Relaxed structures from a DFT study of Al-Mo divacancy in Al8Mo3 (C2/m)

They can include metastable forms and reference structures, such as a clean host or a free molecule. Learned potentials proposed many of the starting structures, and made any amorphous part.

A periodic cell (Al71Mo26), relaxed in r2SCAN:
97
Lattice="0 10.8969 0 7.2788 0 9.8477 6.4837 -5.4485 -9.8477" pbc="T T T"
Al 5.77 -3.632 -8.076
Al 5.768 0.008 -8.08
Al 5.768 3.625 -8.08
Al 7.672 -1.814 -7.114
Al 7.672 5.446 -7.114
Al 7.67 1.816 -7.042
Mo 4.971 -1.806 -6.477
Mo 4.971 5.438 -6.477
Mo 4.971 1.816 -6.442
Al 6.824 -3.632 -5.318
Al 6.794 -0.022 -5.309
Al 6.794 3.654 -5.309
Al 8.827 -1.803 -4.489
Al 4.212 -0.05 -4.535
Al 8.973 1.816 -4.5
Al 4.212 3.682 -4.534
Al 8.827 5.436 -4.489
Al 4.234 7.265 -4.488
Mo 10.692 -3.632 -3.369
Mo 10.705 0.012 -3.361
Mo 10.705 3.62 -3.361
Mo 6.092 -1.797 -3.334
Mo 6.092 5.429 -3.334
Al 7.982 -3.632 -2.706
Al 3.42 -1.799 -2.693
Al 7.995 0.049 -2.678
Al 3.281 1.816 -2.693
Al 7.995 3.583 -2.679
Al 3.421 5.432 -2.693
Al 9.883 -1.82 -1.776
Al 5.393 0.197 -1.844
Al 5.393 3.435 -1.844
Al 9.883 5.452 -1.776
Al 5.306 7.264 -1.754
Al 9.796 1.816 -1.748
Al 11.837 -3.632 -0.883
Al 7.248 -1.771 -0.88
Al 2.664 -0.015 -0.878
Al 11.844 0.008 -0.886
Al 2.664 3.647 -0.878
Al 11.844 3.624 -0.886
Al 7.248 5.403 -0.88
Al 2.68 7.264 -0.886
Mo 9.177 -3.632 -0.002
Mo 4.589 -1.79 -0.026
Mo 13.753 -1.81 0.009
Mo 9.223 -0.033 0.001
Mo 4.468 1.816 -0.025
Mo 9.223 3.665 0.001
Mo 4.589 5.422 -0.026
Mo 13.753 5.443 0.01
Mo 0.014 7.265 0.01
Al 6.539 0.191 0.716
Al 6.539 3.441 0.716
Al 11.086 -1.811 0.88
Al 1.901 1.816 0.884
Al 11.097 1.816 0.875
Al 11.086 5.443 0.88
Al 1.918 5.461 0.903
Al 6.506 7.265 0.855
Al 1.918 9.068 0.903
Al 8.438 -1.803 1.737
Al 8.493 1.816 1.713
Al 8.437 5.435 1.736
Al 3.895 0.005 1.764
Al 3.895 3.627 1.764
Al 3.906 7.264 1.755
Al 10.35 -0.005 2.705
Al 5.778 1.816 2.706
Al 10.349 3.638 2.705
Al 5.798 5.392 2.651
Al 10.356 7.264 2.715
Al 5.798 9.137 2.65
Mo 7.671 0.018 3.343
Mo 7.671 3.614 3.344
Mo 7.66 7.264 3.339
Mo 3.069 1.816 3.372
Mo 3.086 5.451 3.369
Mo 3.086 9.078 3.369
Al 9.503 -1.823 4.506
Al 4.929 -0.006 4.503
Al 9.522 1.816 4.502
Al 4.929 3.638 4.503
Al 9.503 5.455 4.506
Al 4.993 7.265 4.463
Al 6.932 1.816 5.318
Al 6.94 5.443 5.323
Al 6.94 9.087 5.322
Mo 8.779 0 6.489
Mo 8.78 3.632 6.489
Mo 8.793 7.265 6.489
Al 6.088 -0.004 7.115
Al 6.088 3.636 7.115
Al 6.103 7.265 7.117
Al 7.951 1.816 8.087
Al 7.983 5.45 8.082
Al 7.983 9.079 8.083

A periodic cell (Al71Mo26), relaxed in r2SCAN:
97
Lattice="0 10.8969 0 7.2788 0 9.8477 6.4837 -5.4485 -9.8477" pbc="T T T"
Al 5.799 -3.632 -8.076
Al 5.795 0.215 -7.946
Al 5.795 3.417 -7.946
Al 7.665 -1.77 -7.157
Al 7.665 5.403 -7.157
Mo 4.986 -1.787 -6.513
Mo 4.986 5.419 -6.513
Al 6.842 -3.632 -5.369
Al 6.901 0.005 -5.333
Al 6.901 3.627 -5.333
Al 8.82 1.816 -4.598
Al 8.834 -1.835 -4.523
Al 4.3 -0.025 -4.517
Al 4.3 3.657 -4.517
Al 8.834 5.467 -4.523
Al 4.258 7.265 -4.526
Mo 10.685 -3.632 -3.357
Mo 6.101 -1.806 -3.368
Mo 10.682 -0.005 -3.37
Mo 6.102 1.816 -3.386
Mo 10.682 3.638 -3.37
Mo 6.101 5.438 -3.368
Al 3.396 1.816 -2.76
Al 7.987 -3.632 -2.724
Al 3.398 -1.815 -2.732
Al 8 0 -2.735
Al 8 3.632 -2.735
Al 3.398 5.447 -2.732
Al 9.888 -1.813 -1.761
Al 5.284 -0.001 -1.76
Al 9.873 1.816 -1.798
Al 5.284 3.633 -1.76
Al 9.888 5.445 -1.761
Al 5.288 7.264 -1.775
Al 11.849 -3.632 -0.872
Al 7.255 -1.817 -0.885
Al 2.651 -0.048 -0.851
Al 11.854 -0.005 -0.907
Al 7.242 1.816 -0.893
Al 11.854 3.637 -0.907
Al 2.651 3.68 -0.851
Al 7.255 5.449 -0.885
Al 2.666 7.264 -0.888
Mo 9.175 -3.632 -0.003
Mo 13.748 -1.788 0.018
Mo 9.173 0.01 0.001
Mo 4.579 1.816 -0.001
Mo 9.173 3.622 0.001
Mo 13.748 5.421 0.018
Mo 4.597 5.457 0
Mo 4.597 9.072 0
Al 11.074 1.816 0.798
Al 11.123 -1.786 0.891
Al 6.498 0.003 0.887
Al 1.907 1.816 0.886
Al 6.498 3.629 0.887
Al 11.123 5.419 0.891
Al 6.502 7.264 0.894
Al 1.855 5.602 0.995
Al 1.855 8.927 0.995
Al 8.481 -1.816 1.768
Al 3.859 -0.012 1.756
Al 8.511 1.816 1.782
Al 3.859 3.644 1.756
Al 8.481 5.448 1.768
Al 3.858 7.264 1.813
Al 10.369 0.018 2.732
Al 5.759 1.816 2.721
Al 10.369 3.614 2.732
Al 5.77 5.447 2.73
Al 10.374 7.265 2.712
Al 5.77 9.082 2.73
Mo 3.068 1.816 3.347
Mo 7.666 0.01 3.353
Mo 7.666 3.622 3.353
Mo 3.116 5.411 3.385
Mo 7.676 7.265 3.356
Mo 3.116 9.118 3.385
Al 9.528 -1.821 4.503
Al 4.908 -0.007 4.489
Al 9.365 1.816 4.54
Al 4.908 3.639 4.489
Al 9.528 5.453 4.503
Al 4.912 7.265 4.498
Al 6.871 1.816 5.342
Al 6.94 5.447 5.33
Al 6.94 9.082 5.33
Mo 8.786 0.005 6.486
Mo 8.786 3.627 6.486
Mo 8.796 7.264 6.475
Al 6.088 -0.002 7.119
Al 6.088 3.635 7.119
Al 6.08 7.265 7.114
Al 7.992 1.816 8.114
Al 7.991 5.448 8.08
Al 7.991 9.081 8.08
Mo 7.225 7.264 9.774

A periodic cell (Al71Mo26), relaxed in r2SCAN:
97
Lattice="0 10.8969 0 7.2788 0 9.8477 6.4837 -5.4485 -9.8477" pbc="T T T"
Al 5.779 -3.627 -8.083
Al 5.784 -0.01 -8.075
Al 5.729 3.635 -8.11
Al 7.679 -1.819 -7.114
Al 7.686 1.818 -7.119
Al 7.682 5.457 -7.115
Mo 4.982 -1.825 -6.475
Mo 4.988 1.82 -6.48
Mo 4.984 5.451 -6.481
Al 6.826 3.653 -5.359
Al 6.83 -3.613 -5.316
Al 6.826 -0.026 -5.332
Al 8.809 -1.751 -4.453
Al 4.246 -0.018 -4.509
Al 8.854 1.763 -4.503
Al 4.238 3.647 -4.496
Al 8.845 5.462 -4.494
Al 4.241 7.28 -4.501
Mo 6.048 1.822 -3.496
Mo 6.073 5.44 -3.36
Mo 10.662 -3.658 -3.345
Mo 6.096 -1.79 -3.343
Mo 10.671 0.036 -3.335
Mo 10.684 3.616 -3.349
Al 7.931 3.563 -2.81
Al 7.982 -3.635 -2.712
Al 3.408 -1.797 -2.71
Al 3.394 1.822 -2.726
Al 3.399 5.439 -2.716
Al 7.958 0.156 -2.558
Al 9.855 -1.812 -1.779
Al 5.302 7.278 -1.758
Al 5.347 0.091 -1.744
Al 5.434 3.537 -1.708
Al 9.834 5.329 -1.676
Al 9.777 1.931 -1.602
Al 11.826 -3.642 -0.898
Al 7.255 -1.785 -0.867
Al 2.671 0.013 -0.888
Al 11.835 0.002 -0.891
Al 2.672 3.625 -0.9
Al 11.874 3.628 -0.892
Al 7.22 5.444 -0.893
Al 2.675 7.269 -0.886
Mo 4.59 -1.793 -0.007
Mo 0.004 0 0.005
Mo 9.254 -0.043 0.04
Mo 4.507 1.829 0.022
Mo 0.002 3.629 -0.002
Mo 4.574 5.441 -0.018
Mo 9.177 7.247 0.001
Mo 0.016 7.268 0.008
Al 6.592 0.2 0.758
Al 6.478 3.523 0.824
Al 11.103 -1.822 0.89
Al 1.919 1.821 0.888
Al 11.133 1.799 0.9
Al 1.926 5.444 0.88
Al 11.113 5.451 0.895
Al 6.513 7.258 0.878
Al 1.929 9.091 0.893
Al 8.522 1.909 1.634
Al 8.462 5.315 1.636
Al 8.452 -1.815 1.759
Al 3.916 0.012 1.782
Al 3.882 3.635 1.783
Al 3.906 7.267 1.763
Al 10.362 -0.005 2.709
Al 5.784 1.814 2.729
Al 5.79 5.419 2.703
Al 10.346 7.253 2.716
Al 5.809 9.128 2.669
Al 10.38 3.638 2.821
Mo 7.686 0.03 3.346
Mo 7.659 3.617 3.349
Mo 7.671 7.236 3.333
Mo 3.069 1.82 3.384
Mo 3.078 5.452 3.364
Mo 3.082 9.084 3.366
Al 9.518 -1.816 4.507
Al 4.929 -0.014 4.517
Al 9.486 1.778 4.509
Al 4.903 3.636 4.525
Al 9.489 5.484 4.515
Al 4.941 7.276 4.496
Al 6.926 1.816 5.325
Al 6.923 5.448 5.321
Al 6.945 9.075 5.316
Mo 8.779 -0.004 6.48
Mo 8.775 3.635 6.468
Mo 8.791 7.269 6.485
Al 6.075 -0.01 7.104
Al 6.07 3.636 7.111
Al 6.077 7.265 7.111
Al 7.973 1.814 8.071
Al 7.973 5.45 8.075
Al 7.986 9.082 8.078

A periodic cell (Al71Mo26), relaxed in r2SCAN:
97
Lattice="0 10.8969 0 7.2788 0 9.8477 6.4837 -5.4485 -9.8477" pbc="T T T"
Mo 6.482 -1.815 -9.844
Mo 6.487 5.437 -9.84
Al 5.788 -3.632 -8.079
Al 5.821 0.006 -8.061
Al 5.862 3.625 -8.042
Al 7.678 -1.818 -7.137
Al 7.736 1.811 -7.06
Al 7.68 5.448 -7.114
Mo 4.961 -1.82 -6.492
Mo 4.965 1.822 -6.485
Mo 4.966 5.442 -6.496
Al 6.822 -3.612 -5.333
Al 6.832 -0.039 -5.328
Al 6.666 3.633 -5.316
Al 8.83 -1.825 -4.52
Al 4.244 0 -4.513
Al 8.865 1.758 -4.533
Al 4.177 3.634 -4.499
Al 8.866 5.509 -4.517
Al 4.238 7.263 -4.516
Mo 10.691 -3.644 -3.361
Mo 6.093 -1.82 -3.36
Mo 6.094 1.818 -3.371
Mo 10.697 3.634 -3.398
Mo 6.094 5.448 -3.378
Mo 10.692 0.002 -3.335
Al 7.998 3.63 -2.819
Al 7.98 -3.627 -2.72
Al 3.401 -1.814 -2.727
Al 7.986 -0.006 -2.721
Al 3.392 1.808 -2.718
Al 3.401 5.458 -2.717
Al 9.882 -1.819 -1.765
Al 5.298 0 -1.751
Al 9.894 1.824 -1.762
Al 5.286 3.628 -1.764
Al 9.887 5.441 -1.768
Al 5.299 7.269 -1.738
Al 11.85 -3.636 -0.88
Al 7.253 -1.815 -0.877
Al 2.687 0 -0.873
Al 11.856 0.005 -0.876
Al 7.261 1.833 -0.901
Al 2.672 3.645 -0.864
Al 11.852 3.63 -0.889
Al 7.254 5.434 -0.906
Al 2.73 7.267 -0.872
Mo 9.182 -3.638 -0.013
Mo 4.605 -1.77 -0.021
Mo 9.184 0.009 -0.005
Mo 4.578 1.807 0.021
Mo 9.179 3.632 -0.007
Mo 4.597 5.427 -0.038
Mo 0.029 7.282 0.022
Al 11.1 -1.812 0.886
Al 6.482 0.017 0.881
Al 1.938 1.804 0.892
Al 11.102 1.825 0.896
Al 6.486 3.638 0.884
Al 11.091 5.435 0.888
Al 2.008 5.523 0.939
Al 6.414 7.254 0.861
Al 1.982 9.033 0.871
Al 8.458 -1.819 1.742
Al 8.43 5.455 1.744
Al 8.459 1.817 1.762
Al 3.874 3.669 1.758
Al 3.837 -0.144 1.881
Al 10.359 -0.005 2.722
Al 5.753 1.818 2.698
Al 10.347 3.636 2.723
Al 5.686 5.494 2.668
Al 10.351 7.265 2.713
Al 5.794 9.043 2.664
Mo 7.657 -0.004 3.349
Mo 3.079 1.815 3.347
Mo 7.658 3.638 3.35
Mo 7.635 7.267 3.331
Mo 3.047 5.396 3.42
Al 9.504 -1.82 4.507
Al 4.958 0.053 4.523
Al 9.5 1.809 4.499
Al 4.93 3.64 4.493
Al 9.495 5.459 4.499
Al 4.921 7.173 4.53
Al 6.94 1.834 5.33
Al 6.941 5.43 5.327
Al 6.906 9.076 5.31
Mo 8.783 0 6.484
Mo 8.786 3.635 6.491
Mo 8.784 7.266 6.48
Al 6.11 0.001 7.121
Al 6.096 3.636 7.138
Al 6.109 7.257 7.114
Al 7.998 1.815 8.096
Al 8.016 5.46 8.11
Al 8.013 9.077 8.09

A periodic cell (Al71Mo26), relaxed in r2SCAN:
97
Lattice="0 10.8969 0 7.2788 0 9.8477 6.4837 -5.4485 -9.8477" pbc="T T T"
Al 5.786 -3.631 -8.086
Al 5.811 0.004 -8.066
Al 5.813 3.62 -8.074
Al 7.677 -1.813 -7.128
Al 7.705 1.819 -7.083
Al 7.689 5.436 -7.132
Mo 4.974 -1.817 -6.491
Mo 4.971 1.811 -6.48
Mo 4.972 5.447 -6.494
Al 6.816 -3.65 -5.332
Al 6.839 -0.01 -5.327
Al 6.824 3.653 -5.324
Al 8.808 -1.88 -4.554
Al 4.238 -0.002 -4.51
Al 8.805 1.883 -4.549
Al 4.254 3.623 -4.503
Al 8.83 5.442 -4.516
Al 4.251 7.269 -4.508
Mo 6.089 -1.825 -3.361
Mo 6.094 5.45 -3.359
Mo 10.693 -3.643 -3.35
Mo 6.081 1.818 -3.348
Mo 10.691 3.64 -3.336
Al 8 -3.635 -2.718
Al 3.401 -1.82 -2.719
Al 7.886 0 -2.738
Al 3.392 1.816 -2.71
Al 7.997 3.63 -2.705
Al 3.412 5.447 -2.721
Al 9.933 -1.704 -1.893
Al 9.936 1.694 -1.893
Al 5.27 -0.005 -1.75
Al 9.878 5.447 -1.762
Al 5.293 3.635 -1.75
Al 5.298 7.262 -1.735
Al 11.838 -3.627 -0.888
Al 7.259 -1.84 -0.889
Al 2.668 -0.019 -0.864
Al 7.263 1.828 -0.883
Al 11.842 3.618 -0.887
Al 2.673 3.657 -0.863
Al 7.253 5.454 -0.884
Al 2.718 7.255 -0.876
Al 11.877 0.002 -0.831
Mo 9.177 -0.002 -0.051
Mo 9.19 -3.614 -0.028
Mo 4.593 -1.8 -0.03
Mo 4.578 1.82 0.018
Mo 9.185 3.608 -0.02
Mo 4.598 5.423 -0.026
Mo 0.009 7.251 -0.004
Mo 0.004 10.893 0.005
Al 11.082 -1.819 0.882
Al 6.485 -0.009 0.871
Al 1.93 1.817 0.887
Al 11.088 1.818 0.889
Al 6.487 3.65 0.903
Al 11.099 5.442 0.882
Al 2.014 5.528 0.943
Al 6.407 7.247 0.895
Al 1.999 9.002 0.925
Al 8.436 -1.822 1.733
Al 8.462 1.81 1.75
Al 8.449 5.453 1.737
Al 3.87 -0.049 1.766
Al 3.872 3.686 1.775
Al 10.365 -0.006 2.73
Al 5.772 1.806 2.703
Al 10.364 3.623 2.72
Al 10.359 7.273 2.712
Al 5.714 9.041 2.667
Al 5.707 5.492 2.769
Mo 7.665 -0.007 3.344
Mo 7.659 7.264 3.347
Mo 3.083 1.821 3.355
Mo 7.671 3.632 3.36
Mo 3.059 9.081 3.409
Mo 3.058 5.435 3.467
Al 9.507 -1.822 4.506
Al 4.928 -0.017 4.5
Al 9.51 1.815 4.507
Al 4.904 3.576 4.497
Al 9.571 5.448 4.489
Al 4.859 7.335 4.478
Al 6.93 1.787 5.328
Al 7.083 5.448 5.289
Al 6.926 9.099 5.317
Mo 8.793 -0.004 6.488
Mo 8.784 3.638 6.489
Mo 8.786 7.255 6.479
Al 6.104 -0.007 7.134
Al 6.104 3.623 7.113
Al 6.099 7.271 7.099
Al 7.995 1.81 8.091
Al 7.971 5.453 8.074
Al 8.005 9.073 8.095
Mo 7.275 3.641 9.84

A periodic cell (Al71Mo26), relaxed in r2SCAN:
97
Lattice="0 10.8969 0 7.2788 0 9.8477 6.4837 -5.4485 -9.8477" pbc="T T T"
Mo 6.473 -1.797 -9.828
Al 5.799 -3.628 -8.066
Al 5.814 0.088 -8.044
Al 5.862 3.543 -8.013
Al 7.685 -1.787 -7.149
Al 7.665 5.428 -7.127
Mo 4.976 -1.793 -6.493
Mo 4.966 5.43 -6.496
Mo 4.868 1.823 -6.396
Al 6.836 -3.609 -5.355
Al 6.891 0.059 -5.413
Al 6.674 3.611 -5.345
Al 8.903 1.758 -4.621
Al 8.832 -1.824 -4.528
Al 4.251 -0.027 -4.503
Al 4.169 3.664 -4.486
Al 8.86 5.506 -4.53
Al 4.249 7.265 -4.523
Mo 10.69 -3.646 -3.362
Mo 6.1 -1.811 -3.37
Mo 10.699 0.007 -3.36
Mo 6.086 1.82 -3.424
Mo 10.69 3.633 -3.42
Mo 6.091 5.447 -3.379
Al 7.995 3.62 -2.838
Al 7.985 -3.629 -2.727
Al 3.392 -1.821 -2.731
Al 7.99 0.004 -2.748
Al 3.377 1.809 -2.696
Al 3.396 5.466 -2.714
Al 9.887 -1.814 -1.772
Al 5.292 -0.006 -1.768
Al 9.879 1.822 -1.786
Al 5.277 3.629 -1.768
Al 9.885 5.436 -1.774
Al 5.295 7.27 -1.761
Al 11.845 -3.634 -0.872
Al 7.263 -1.811 -0.886
Al 2.671 -0.033 -0.851
Al 11.843 0.012 -0.884
Al 7.253 1.824 -0.918
Al 11.834 3.625 -0.898
Al 7.257 5.43 -0.912
Al 2.678 7.259 -0.872
Al 2.65 3.691 -0.828
Mo 9.179 -3.638 -0.016
Mo 9.17 0.007 -0.017
Mo 4.574 1.787 0.013
Mo 9.163 3.629 -0.02
Mo 13.748 5.43 0.014
Mo 4.593 5.471 0.011
Mo 4.585 9.068 0.051
Al 11.111 -1.798 0.888
Al 6.488 0.012 0.878
Al 1.924 1.803 0.892
Al 11.094 1.829 0.893
Al 6.502 3.626 0.873
Al 11.098 5.425 0.887
Al 6.486 7.247 0.881
Al 1.853 8.998 0.895
Al 1.906 5.622 1.031
Al 8.492 -1.815 1.748
Al 3.878 3.63 1.743
Al 8.475 1.814 1.76
Al 8.468 5.447 1.755
Al 3.8 -0.156 1.903
Al 3.781 7.382 1.97
Al 10.355 0.001 2.724
Al 5.759 1.81 2.697
Al 10.34 3.634 2.73
Al 5.766 5.434 2.694
Al 10.37 7.269 2.718
Al 5.871 9.08 2.714
Mo 7.664 -0.004 3.348
Mo 3.08 1.815 3.339
Mo 7.668 3.628 3.347
Mo 7.671 7.266 3.345
Mo 3.155 5.375 3.382
Al 9.515 -1.816 4.512
Al 4.962 0.062 4.526
Al 9.515 1.808 4.509
Al 4.942 3.628 4.482
Al 9.504 5.462 4.501
Al 4.985 7.184 4.528
Al 6.95 1.835 5.332
Al 6.954 5.426 5.338
Al 6.923 9.082 5.33
Mo 8.788 0 6.497
Mo 8.793 3.635 6.506
Mo 8.793 7.269 6.485
Al 6.106 0.009 7.123
Al 6.094 3.631 7.133
Al 6.106 7.26 7.128
Al 7.992 1.818 8.114
Al 7.993 5.453 8.095
Al 7.99 9.087 8.076
Mo 7.248 7.282 9.789

A periodic cell (Al71Mo26), relaxed in r2SCAN:
97
Lattice="0 10.8969 0 7.2788 0 9.8477 6.4837 -5.4485 -9.8477" pbc="T T T"
Mo 6.484 5.446 -9.844
Al 5.791 -3.633 -8.079
Al 5.816 0.001 -8.063
Al 5.831 3.619 -8.065
Al 7.688 -1.822 -7.106
Al 7.733 1.805 -7.07
Al 7.696 5.441 -7.127
Mo 4.968 -1.82 -6.489
Mo 4.97 1.811 -6.48
Mo 4.97 5.446 -6.487
Al 6.82 -3.643 -5.336
Al 6.822 -0.007 -5.321
Al 6.837 3.64 -5.332
Al 8.82 -1.842 -4.519
Al 4.241 0.003 -4.508
Al 8.824 1.821 -4.525
Al 4.263 3.598 -4.519
Al 8.84 5.455 -4.53
Al 4.256 7.296 -4.525
Mo 10.688 -3.639 -3.363
Mo 6.083 -1.84 -3.364
Mo 10.685 -0.008 -3.364
Mo 10.688 3.635 -3.356
Mo 6.104 5.449 -3.375
Mo 6.077 1.844 -3.345
Al 3.386 5.451 -2.829
Al 7.972 -3.639 -2.743
Al 3.41 -1.82 -2.72
Al 7.97 0 -2.738
Al 3.403 1.83 -2.708
Al 7.978 3.635 -2.745
Al 9.87 -1.824 -1.772
Al 5.29 0.005 -1.773
Al 9.879 1.817 -1.771
Al 9.883 5.446 -1.772
Al 5.27 3.74 -1.677
Al 5.269 7.16 -1.666
Al 11.848 -3.637 -0.883
Al 7.234 -1.833 -0.899
Al 2.665 -0.01 -0.876
Al 11.851 0.001 -0.894
Al 7.243 1.829 -0.894
Al 11.854 3.627 -0.883
Al 2.656 3.653 -0.868
Al 7.283 5.454 -0.896
Al 2.699 7.269 -0.886
Mo 4.606 -1.769 -0.071
Mo 9.183 -3.638 -0.006
Mo 13.76 -1.815 0
Mo 9.178 0 -0.007
Mo 4.586 1.84 0.006
Mo 9.182 3.632 0.003
Mo 0.018 7.258 0.004
Al 11.095 -1.812 0.884
Al 6.498 -0.004 0.881
Al 1.94 1.825 0.895
Al 11.105 1.811 0.891
Al 6.508 3.64 0.897
Al 11.098 5.44 0.894
Al 1.965 5.507 0.943
Al 6.407 7.246 0.877
Al 2.015 9.006 0.926
Al 8.43 -1.825 1.739
Al 3.899 3.767 1.702
Al 8.382 5.454 1.716
Al 3.881 -0.044 1.763
Al 8.463 1.808 1.761
Al 10.361 -0.008 2.721
Al 5.762 1.818 2.708
Al 10.366 3.631 2.723
Al 10.355 7.263 2.712
Al 5.701 9.028 2.666
Al 5.732 5.468 2.816
Mo 3.095 1.825 3.346
Mo 7.646 7.257 3.343
Mo 7.662 -0.01 3.356
Mo 7.674 3.632 3.362
Mo 3.067 9.081 3.411
Mo 3.046 5.409 3.461
Al 9.502 -1.812 4.506
Al 4.93 -0.012 4.492
Al 9.511 1.806 4.507
Al 4.907 3.585 4.517
Al 9.508 5.448 4.488
Al 4.86 7.291 4.493
Al 6.934 1.801 5.331
Al 6.93 5.443 5.34
Al 6.924 9.084 5.317
Mo 8.782 0.001 6.481
Mo 8.778 3.639 6.487
Mo 8.774 7.26 6.474
Al 6.094 -0.007 7.123
Al 6.09 3.632 7.125
Al 6.087 7.263 7.108
Al 7.994 1.812 8.092
Al 8.059 5.455 8.13
Al 8.005 9.078 8.093

A periodic cell (Al71Mo26), relaxed in r2SCAN:
97
Lattice="0 10.8969 0 7.2788 0 9.8477 6.4837 -5.4485 -9.8477" pbc="T T T"
Mo 6.481 -1.818 -9.842
Al 5.771 -3.624 -8.081
Al 5.778 -0.012 -8.076
Al 5.775 3.633 -8.081
Al 7.683 1.819 -7.137
Al 7.681 5.439 -7.129
Al 7.666 -1.818 -7.022
Mo 4.973 1.806 -6.495
Mo 4.973 5.461 -6.483
Mo 4.972 -1.823 -6.434
Al 6.801 -3.711 -5.326
Al 6.801 0.063 -5.323
Al 6.822 3.627 -5.332
Al 8.968 -1.76 -4.499
Al 4.217 0.07 -4.537
Al 8.827 1.844 -4.497
Al 4.236 3.628 -4.501
Al 8.809 5.353 -4.469
Al 4.212 7.192 -4.529
Mo 10.679 -3.625 -3.365
Mo 6.058 1.829 -3.443
Mo 10.697 3.62 -3.355
Mo 10.683 0.013 -3.348
Mo 6.094 5.416 -3.339
Al 7.981 -3.65 -2.738
Al 3.307 -1.804 -2.708
Al 3.404 1.82 -2.698
Al 3.42 5.427 -2.695
Al 7.951 3.49 -2.563
Al 7.958 0.216 -2.548
Al 5.358 -0.015 -1.85
Al 5.351 7.373 -1.888
Al 9.806 -1.81 -1.811
Al 9.856 5.443 -1.784
Al 9.9 1.831 -1.686
Al 5.348 3.553 -1.728
Al 11.837 -3.622 -0.893
Al 2.667 0.024 -0.884
Al 11.85 -0.02 -0.88
Al 2.669 3.624 -0.886
Al 11.846 3.645 -0.877
Al 7.246 5.429 -0.876
Al 2.686 7.244 -0.89
Al 7.272 -1.792 -0.837
Mo 4.581 -1.808 -0.061
Mo 13.756 -5.441 0.006
Mo 9.169 -3.623 -0.012
Mo 9.233 -0.054 0.014
Mo 4.498 1.802 0.004
Mo 9.238 3.68 0.026
Mo 4.591 5.457 -0.031
Mo 0.01 7.257 0.006
Al 6.548 0.187 0.727
Al 6.567 3.449 0.74
Al 11.095 -1.821 0.892
Al 1.912 1.833 0.908
Al 11.104 1.812 0.88
Al 1.921 5.428 0.898
Al 11.089 5.456 0.883
Al 6.488 7.262 0.858
Al 1.919 9.081 0.867
Al 8.498 1.811 1.712
Al 8.439 5.448 1.744
Al 3.898 7.266 1.746
Al 8.439 -1.812 1.753
Al 3.899 0.002 1.763
Al 3.909 3.629 1.768
Al 10.354 -0.001 2.709
Al 5.783 1.804 2.704
Al 10.366 3.637 2.699
Al 5.797 5.413 2.659
Al 10.343 7.26 2.728
Al 5.798 9.128 2.666
Mo 7.673 0.01 3.349
Mo 7.669 3.619 3.345
Mo 7.656 7.267 3.349
Mo 3.085 9.078 3.344
Mo 3.073 1.817 3.386
Mo 3.087 5.449 3.362
Al 9.526 -1.808 4.515
Al 4.917 -0.005 4.507
Al 9.498 1.83 4.5
Al 4.979 3.639 4.49
Al 9.501 5.424 4.51
Al 4.94 7.264 4.482
Al 6.939 1.81 5.329
Al 6.938 5.456 5.328
Al 6.925 9.081 5.318
Mo 8.774 -0.002 6.486
Mo 8.775 3.632 6.485
Mo 8.788 7.263 6.491
Al 6.082 -0.002 7.113
Al 6.091 3.637 7.112
Al 6.089 7.264 7.122
Al 7.979 1.817 8.078
Al 7.985 5.446 8.081
Al 7.959 9.08 8.085

A periodic cell (Al71Mo26), relaxed in r2SCAN:
97
Lattice="0 10.8969 0 7.2788 0 9.8477 6.4837 -5.4485 -9.8477" pbc="T T T"
Mo 6.48 5.449 -9.843
Al 5.783 -3.63 -8.08
Al 5.777 -0.002 -8.074
Al 5.782 3.631 -8.073
Al 7.686 -1.819 -7.107
Al 7.69 1.813 -7.1
Al 7.688 5.455 -7.111
Mo 4.977 -1.821 -6.48
Mo 4.981 1.812 -6.471
Mo 4.977 5.455 -6.474
Al 6.837 -3.628 -5.317
Al 6.818 -0.03 -5.327
Al 6.83 3.654 -5.335
Al 8.812 -1.768 -4.473
Al 4.242 -0.024 -4.505
Al 8.834 1.812 -4.493
Al 4.255 3.62 -4.523
Al 8.825 5.403 -4.481
Al 4.262 7.303 -4.507
Mo 6.039 1.825 -3.489
Mo 10.678 -3.635 -3.367
Mo 10.683 0.014 -3.359
Mo 10.684 3.62 -3.356
Mo 6.102 5.436 -3.366
Mo 6.079 -1.824 -3.337
Al 3.392 5.443 -2.813
Al 7.965 -3.634 -2.729
Al 3.415 -1.811 -2.701
Al 3.399 1.816 -2.723
Al 7.931 0.12 -2.604
Al 7.924 3.516 -2.623
Al 9.853 -1.816 -1.781
Al 9.853 5.445 -1.784
Al 5.352 0.081 -1.746
Al 9.822 1.821 -1.715
Al 5.314 3.626 -1.704
Al 5.282 7.163 -1.672
Al 11.835 -3.635 -0.889
Al 7.246 -1.793 -0.88
Al 2.659 0.006 -0.893
Al 11.84 -0.002 -0.89
Al 2.652 3.626 -0.896
Al 11.84 3.637 -0.88
Al 7.271 5.419 -0.88
Al 2.651 7.266 -0.892
Mo 9.18 -3.634 0.002
Mo 4.582 -1.808 -0.012
Mo 13.757 -1.817 -0.003
Mo 9.235 -0.042 0.021
Mo 4.498 1.819 0.011
Mo 9.238 3.674 0.029
Mo 0.005 7.264 0.001
Al 6.611 3.371 0.724
Al 6.571 0.177 0.756
Al 11.09 -1.819 0.882
Al 1.927 1.823 0.897
Al 11.109 1.815 0.881
Al 1.893 5.445 0.893
Al 11.088 5.451 0.894
Al 6.521 7.272 0.872
Al 1.933 9.08 0.894
Al 8.441 -1.808 1.748
Al 8.538 1.803 1.746
Al 3.93 3.726 1.686
Al 8.372 5.437 1.71
Al 3.913 7.171 1.679
Al 3.902 0.005 1.78
Al 10.375 -0.013 2.712
Al 5.767 1.823 2.713
Al 10.373 3.643 2.712
Al 10.361 7.263 2.726
Al 5.785 9.12 2.661
Al 5.806 5.414 2.775
Mo 7.676 3.619 3.349
Mo 7.674 0.01 3.357
Mo 3.083 1.836 3.368
Mo 3.074 5.447 3.368
Mo 7.666 7.263 3.356
Mo 3.093 9.061 3.351
Al 9.51 -1.807 4.51
Al 4.92 -0.009 4.507
Al 9.505 1.803 4.503
Al 4.897 3.609 4.516
Al 9.511 5.449 4.493
Al 4.923 7.3 4.493
Al 6.928 1.808 5.327
Al 6.926 5.45 5.338
Al 6.931 9.088 5.324
Mo 8.773 -0.003 6.476
Mo 8.77 3.637 6.474
Mo 8.779 7.262 6.482
Al 6.08 -0.005 7.118
Al 6.079 3.637 7.117
Al 6.079 7.265 7.123
Al 7.979 1.813 8.077
Al 8.033 5.447 8.112
Al 7.981 9.085 8.083
